Relaxed structures from a DFT study of CH3CHCHC(CH3)O adsorbed on Al/Ni-terminated NiAl(110)

They can include metastable forms and reference structures, such as a clean host or a free molecule. Learned potentials proposed many of the starting structures, and made any amorphous part.

A slab (Al32C5H8Ni32O), relaxed in rev-vdW-DF2 with the first 32 atoms held:
78
Lattice="9.9787 0 0 -3.3262 9.408 0 0 0 22.5" pbc="T T F"
Ni 0 0 6
Al 2.495 0 6
Ni 4.989 0 6
Al 7.484 0 6
Al -0.832 2.352 6
Ni 1.663 2.352 6
Al 4.158 2.352 6
Ni 6.652 2.352 6
Ni -1.663 4.704 6
Al 0.832 4.704 6
Ni 3.326 4.704 6
Al 5.821 4.704 6
Al -2.495 7.056 6
Ni 0 7.056 6
Al 2.495 7.056 6
Ni 4.989 7.056 6
Al 0.832 1.176 8.037
Ni 3.326 1.176 8.037
Al 5.821 1.176 8.037
Ni 8.316 1.176 8.037
Ni 0 3.528 8.037
Al 2.495 3.528 8.037
Ni 4.989 3.528 8.037
Al 7.484 3.528 8.037
Al -0.832 5.88 8.037
Ni 1.663 5.88 8.037
Al 4.158 5.88 8.037
Ni 6.653 5.88 8.037
Ni -1.663 8.232 8.037
Al 0.832 8.232 8.037
Ni 3.326 8.232 8.037
Al 5.821 8.232 8.037
Al -0.818 2.347 10.009
Ni -1.644 4.719 9.999
Al 0.847 4.707 10.049
Ni -0.001 7.047 10.011
Al 7.48 7.041 10.031
Al 2.503 7.058 10.024
Ni 4.985 7.058 10.019
Al 4.153 9.403 10.039
Ni 6.645 9.377 9.997
Ni 4.977 0.028 10.11
Ni 6.65 2.346 10.051
Ni 1.711 2.372 10.135
Ni 3.344 4.674 10.102
Al 5.83 4.707 10.06
Al -0.835 9.402 10.061
Al 4.158 2.337 10.154
Ni 8.344 1.178 11.922
Ni -0.011 3.506 11.923
Ni 1.688 5.923 11.946
Ni 5.098 3.61 12.032
Ni 6.691 5.903 11.984
Ni -1.709 8.147 11.955
Ni 3.317 8.227 11.96
Ni 3.203 1.041 12.131
Al 0.775 1.119 12.06
Al 7.558 3.561 12.085
Al 0.818 8.185 12.116
Al 5.896 1.181 12.17
Al -0.799 5.862 12.172
Al 4.188 5.918 12.157
Al 5.805 8.23 12.167
Al 2.454 3.618 12.291
C 5.208 2.11 13.916
H 4.887 3.192 13.888
O 2.496 3.178 14.048
C 3.981 1.299 14.128
C 2.698 1.864 14.256
H 4.119 0.321 14.605
H 0.617 1.41 14.702
H 7.142 2.578 14.828
C 6.247 1.97 15.037
H 1.767 0.086 15.093
H 6.584 0.927 15.145
C 1.631 1.175 15.067
H 5.824 2.3 16.003
H 1.693 1.574 16.095

A slab (Al32C5H8Ni32O), relaxed in rev-vdW-DF2 with the first 32 atoms held:
78
Lattice="9.9787 0 0 -3.3262 9.408 0 0 0 22.5" pbc="T T F"
Ni 0 0 6
Al 2.495 0 6
Ni 4.989 0 6
Al 7.484 0 6
Al -0.832 2.352 6
Ni 1.663 2.352 6
Al 4.158 2.352 6
Ni 6.652 2.352 6
Ni -1.663 4.704 6
Al 0.832 4.704 6
Ni 3.326 4.704 6
Al 5.821 4.704 6
Al -2.495 7.056 6
Ni 0 7.056 6
Al 2.495 7.056 6
Ni 4.989 7.056 6
Al 0.832 1.176 8.037
Ni 3.326 1.176 8.037
Al 5.821 1.176 8.037
Ni 8.316 1.176 8.037
Ni 0 3.528 8.037
Al 2.495 3.528 8.037
Ni 4.989 3.528 8.037
Al 7.484 3.528 8.037
Al -0.832 5.88 8.037
Ni 1.663 5.88 8.037
Al 4.158 5.88 8.037
Ni 6.653 5.88 8.037
Ni -1.663 8.232 8.037
Al 0.832 8.232 8.037
Ni 3.326 8.232 8.037
Al 5.821 8.232 8.037
Al 7.479 0.01 10.045
Al -0.832 2.353 10.023
Ni -1.654 4.702 10.015
Al 0.838 4.697 10.046
Al 5.838 4.73 10.02
Ni -0.023 7.039 9.999
Al 7.473 7.046 10.03
Al 2.491 7.063 10.015
Ni 4.991 7.077 10.006
Ni 6.642 9.394 10.009
Ni 4.992 0.044 10.129
Ni 1.693 2.352 10.127
Ni 6.633 2.353 10.079
Ni 3.332 4.691 10.068
Al -0.838 9.403 10.06
Al 4.142 2.338 10.17
Ni 8.326 1.198 11.948
Ni -0.011 3.51 11.946
Ni 5.101 3.689 11.935
Ni 1.666 5.912 11.933
Ni 3.309 8.23 11.931
Ni 6.662 5.909 11.979
Ni -1.729 8.154 11.952
Ni 3.213 1.005 12.147
Al 0.769 1.138 12.104
Al 4.165 5.95 12.121
Al 0.8 8.164 12.062
Al 2.486 3.591 12.224
Al 7.527 3.563 12.163
Al -0.823 5.862 12.165
Al 5.791 8.245 12.175
Al 5.892 1.202 12.301
O 5.38 1.277 14.033
C 4.116 0.825 14.217
C 3.017 1.708 14.2
C 3.125 3.18 14.151
H 4.189 3.471 14.237
H 2.09 1.301 14.622
H 1.375 8.162 14.597
H -0.332 8.545 15.022
C 0.694 8.937 14.99
H 1.201 3.649 15.079
H 2.346 5.001 15.063
C 2.267 3.91 15.185
H 1.03 9.149 16.02
H 2.582 3.653 16.213

A slab (Al32C5H8Ni32O), relaxed in rev-vdW-DF2 with the first 32 atoms held:
78
Lattice="9.9787 0 0 -3.3262 9.408 0 0 0 22.5" pbc="T T F"
Ni 0 0 6
Al 2.495 0 6
Ni 4.989 0 6
Al 7.484 0 6
Al -0.832 2.352 6
Ni 1.663 2.352 6
Al 4.158 2.352 6
Ni 6.652 2.352 6
Ni -1.663 4.704 6
Al 0.832 4.704 6
Ni 3.326 4.704 6
Al 5.821 4.704 6
Al -2.495 7.056 6
Ni 0 7.056 6
Al 2.495 7.056 6
Ni 4.989 7.056 6
Al 0.832 1.176 8.037
Ni 3.326 1.176 8.037
Al 5.821 1.176 8.037
Ni 8.316 1.176 8.037
Ni 0 3.528 8.037
Al 2.495 3.528 8.037
Ni 4.989 3.528 8.037
Al 7.484 3.528 8.037
Al -0.832 5.88 8.037
Ni 1.663 5.88 8.037
Al 4.158 5.88 8.037
Ni 6.653 5.88 8.037
Ni -1.663 8.232 8.037
Al 0.832 8.232 8.037
Ni 3.326 8.232 8.037
Al 5.821 8.232 8.037
Al 2.503 0.019 10.049
Ni 4.996 0.007 10.018
Al -0.797 2.347 10.048
Ni 6.676 2.343 10.016
Ni 1.69 2.373 10.048
Al 0.812 4.704 10.013
Ni 8.287 4.716 10.047
Ni -0.045 7.074 10.01
Al 2.469 7.065 10.022
Ni -3.306 9.406 10.044
Al 4.18 9.396 10.034
Al 4.173 2.365 10.073
Ni 3.314 4.699 10.088
Al 5.813 4.699 10.113
Ni 4.977 7.009 10.079
Al 7.446 7.031 10.118
Ni 1.549 5.916 11.88
Ni 3.321 8.227 11.94
Ni 8.374 1.136 11.971
Ni 3.334 1.191 11.985
Ni 5.215 3.313 12.05
Ni 0.068 3.557 11.981
Ni -1.634 8.285 11.968
Al 5.885 1.08 12.148
Al 7.622 3.461 12.081
Al -0.851 5.898 12.129
Al 5.829 8.219 12.127
Al 0.866 1.202 12.19
Al 4.012 5.934 12.15
Al 0.83 8.246 12.16
Al 2.536 3.596 12.256
Ni 6.576 5.833 12.252
O 3.678 4.684 13.56
C 4.839 3.905 13.895
C 6.045 4.718 14.101
C 6.096 6.131 14.267
H 5.119 6.614 14.412
H 6.889 4.146 14.513
H 3.708 2.248 14.721
H -2.597 7.783 14.897
C 4.541 2.911 14.998
H -1.836 6.187 14.999
C 7.192 6.726 15.13
H 5.42 2.283 15.201
H 4.274 3.455 15.923
H 6.904 6.656 16.194

A slab (Al32C5H8Ni32O), relaxed in rev-vdW-DF2 with the first 32 atoms held:
78
Lattice="9.9787 0 0 -3.3262 9.408 0 0 0 22.5" pbc="T T F"
Ni 0 0 6
Al 2.495 0 6
Ni 4.989 0 6
Al 7.484 0 6
Al -0.832 2.352 6
Ni 1.663 2.352 6
Al 4.158 2.352 6
Ni 6.652 2.352 6
Ni -1.663 4.704 6
Al 0.832 4.704 6
Ni 3.326 4.704 6
Al 5.821 4.704 6
Al -2.495 7.056 6
Ni 0 7.056 6
Al 2.495 7.056 6
Ni 4.989 7.056 6
Al 0.832 1.176 8.037
Ni 3.326 1.176 8.037
Al 5.821 1.176 8.037
Ni 8.316 1.176 8.037
Ni 0 3.528 8.037
Al 2.495 3.528 8.037
Ni 4.989 3.528 8.037
Al 7.484 3.528 8.037
Al -0.832 5.88 8.037
Ni 1.663 5.88 8.037
Al 4.158 5.88 8.037
Ni 6.653 5.88 8.037
Ni -1.663 8.232 8.037
Al 0.832 8.232 8.037
Ni 3.326 8.232 8.037
Al 5.821 8.232 8.037
Ni 9.977 0 10.038
Ni 1.657 2.363 10.004
Ni -1.648 4.706 10.012
Al 0.84 4.708 10.044
Ni 3.333 4.709 10.019
Al 5.834 4.706 10.031
Al 2.481 7.042 10.034
Ni -0.003 7.053 10.02
Ni 4.98 7.071 10.037
Al 7.482 7.052 10.041
Al -0.83 9.401 10.019
Ni 5.008 0.005 10.066
Al 7.502 0.024 10.126
Al 9.127 2.329 10.114
Al 4.157 2.354 10.053
Ni 6.641 2.303 10.155
Ni 3.285 1.147 11.93
Ni 5.003 3.571 11.932
Ni -1.665 8.234 11.941
Ni 3.251 8.16 11.937
Ni 0.053 3.575 11.967
Ni 1.661 5.869 11.985
Ni 6.648 5.894 11.973
Al 0.879 1.203 12.084
Al 7.521 3.574 12.088
Al 5.825 8.227 12.118
Al 2.522 3.527 12.153
Al -0.835 5.887 12.168
Al 4.157 5.872 12.164
Al 0.795 8.205 12.154
Ni 8.389 1.147 12.308
Al 5.709 1.155 12.312
C 8.404 0.05 14.131
O 5.804 1.385 14.154
H 4.159 8.865 14.248
C 8.163 1.468 14.402
C 6.871 1.985 14.624
H 6.467 7.827 14.673
H 0.512 0.041 14.815
H 8.993 2.048 14.815
H 5.985 3.91 14.899
C 6.236 8.871 14.941
C 6.635 3.209 15.449
H 7.569 3.71 15.734
H 5.96 8.886 16.011
H 6.087 2.915 16.36

A slab (Al32C5H8Ni32O), relaxed in rev-vdW-DF2 with the first 32 atoms held:
78
Lattice="9.9787 0 0 -3.3262 9.408 0 0 0 22.5" pbc="T T F"
Ni 0 0 6
Al 2.495 0 6
Ni 4.989 0 6
Al 7.484 0 6
Al -0.832 2.352 6
Ni 1.663 2.352 6
Al 4.158 2.352 6
Ni 6.652 2.352 6
Ni -1.663 4.704 6
Al 0.832 4.704 6
Ni 3.326 4.704 6
Al 5.821 4.704 6
Al -2.495 7.056 6
Ni 0 7.056 6
Al 2.495 7.056 6
Ni 4.989 7.056 6
Al 0.832 1.176 8.037
Ni 3.326 1.176 8.037
Al 5.821 1.176 8.037
Ni 8.316 1.176 8.037
Ni 0 3.528 8.037
Al 2.495 3.528 8.037
Ni 4.989 3.528 8.037
Al 7.484 3.528 8.037
Al -0.832 5.88 8.037
Ni 1.663 5.88 8.037
Al 4.158 5.88 8.037
Ni 6.653 5.88 8.037
Ni -1.663 8.232 8.037
Al 0.832 8.232 8.037
Ni 3.326 8.232 8.037
Al 5.821 8.232 8.037
Al 7.503 0 10.013
Ni 6.626 2.331 10.047
Ni 1.639 2.361 10.016
Al 9.113 2.357 10.048
Al 0.809 4.716 10.034
Ni 3.32 4.697 10.018
Al 5.813 4.685 10.049
Ni 8.295 4.706 10.044
Al 2.52 7.047 10.022
Ni 5.034 7.038 10.011
Ni -3.298 9.396 10.047
Al 2.502 0.005 10.114
Ni 5.002 0.005 10.088
Al 4.142 2.339 10.073
Al -2.456 7.081 10.118
Ni 0.012 7.103 10.078
Ni 1.668 5.885 11.94
Ni 3.439 8.196 11.88
Ni 8.247 1.148 11.981
Ni 4.982 3.513 11.985
Ni -0.058 3.569 11.97
Ni 6.623 5.827 11.968
Al 0.693 1.243 12.081
Ni 3.1 1.391 12.05
Al 2.431 3.624 12.148
Al -0.84 5.892 12.126
Al 5.84 8.215 12.129
Al 7.449 3.502 12.19
Al 4.16 5.866 12.16
Al 0.976 8.178 12.15
Al 5.779 1.108 12.256
Ni -1.586 8.278 12.252
O 4.635 0.019 13.561
C 3.473 0.796 13.897
C -1.057 9.389 14.105
C -1.108 7.976 14.267
H -0.131 7.49 14.41
H 1.425 0.552 14.516
H 4.598 2.457 14.725
H 7.586 6.32 14.888
C 3.768 1.79 15.001
H 6.822 7.915 14.996
C -2.205 7.377 15.126
H 2.886 2.414 15.205
H 4.036 1.246 15.927
H -1.916 7.443 16.191
